ZnBi2ZrO6 (R3)

ZnBi2ZrO6 was built from MgBi2HfO6 (R3; itself a constructed crystal) by replacing Mg by Zn, then replacing Hf by Zr.

Our DFT code relaxed the cell in r2SCAN, with our DFT code's soft PAW datasets, plane waves to 500 eV, Gaussian smearing of 0.02 eV. That geometry also served for G0W0@PBEsol (VASP). A copy was also relaxed with PBEsol (our DFT code).

Computing times, on virtual CPUs of a shared AMD EPYC server
Method | k-points | One run
r2SCAN (our DFT code) | 5×5×5 | 38 s on 1 CPU
PBEsol (our DFT code) | 5×5×5 | 29 s on 1 CPU
r2SCAN+D3(BJ)-ATM (our DFT code) | 5×5×5 | 22 s on 1 CPU
TM (VASP) | 5×5×5 | not given
HSE06 (our DFT code) | 3×3×3 | 40 s on 1 CPU
revPBE0 (our DFT code) | 3×3×3 | 42 s on 1 CPU
G0W0@PBEsol (VASP) | 4×4×4 | not given
evGW@r2SCAN (VASP) | 2×2×2 | not given
One run is the wall time to compute the 10-atom cell from scratch, at fixed geometry with those k-points, plus any analysis of its bands, orbitals and charges, which differs between methods.

The G0W0@PBEsol k-mesh misses a band edge, which was reached by a step of 0.14 eV along the r2SCAN bands. Spin-orbit coupling is left out of the properties listed below, though the crystal holds Bi.

The crystal is trigonal, R3 (No. 146, hexagonal axes), with a = 5.761 Å, c = 14.416 Å. Its sites are O 9b (0.3038, 0.0678, 0.1123), 9b (0.2559, 0.3549, 0.2788); Zn 3a (0, 0, 0.7239); Zr 3a (0, 0, 0.2179); Bi 3a (0, 0, 0.0024), 3a (0, 0, 0.5024). Zr has 6 O at 2.03 to 2.20 Å; Zn has 6 O at 2.04 to 2.28 Å; Bi has 6 O at 2.25 to 2.57 Å.

Band gap (eV): r2SCAN gives 3.47, G0W0@PBEsol gives 4.00, PBEsol gives 2.98
Formation energy (eV/atom): r2SCAN gives −2.018, PBEsol gives −1.911
Volume per atom (Å³): r2SCAN gives 13.81, PBEsol gives 13.54
Mean static permittivity: r2SCAN gives 34.6, PBEsol gives 38.9
Bulk modulus (GPa): PBEsol gives 99
Harmonic-mean electron mass (m_e): r2SCAN gives 0.656, PBEsol gives 0.722

In r2SCAN the gap is indirect; the valence edge is mainly O p. evGW@r2SCAN tends to overestimate gaps. The self-consistent evGW@r2SCAN in the program VASP gives a band gap of 4.42 eV.

At 0 K, r2SCAN finds no imaginary vibration at the zone centre.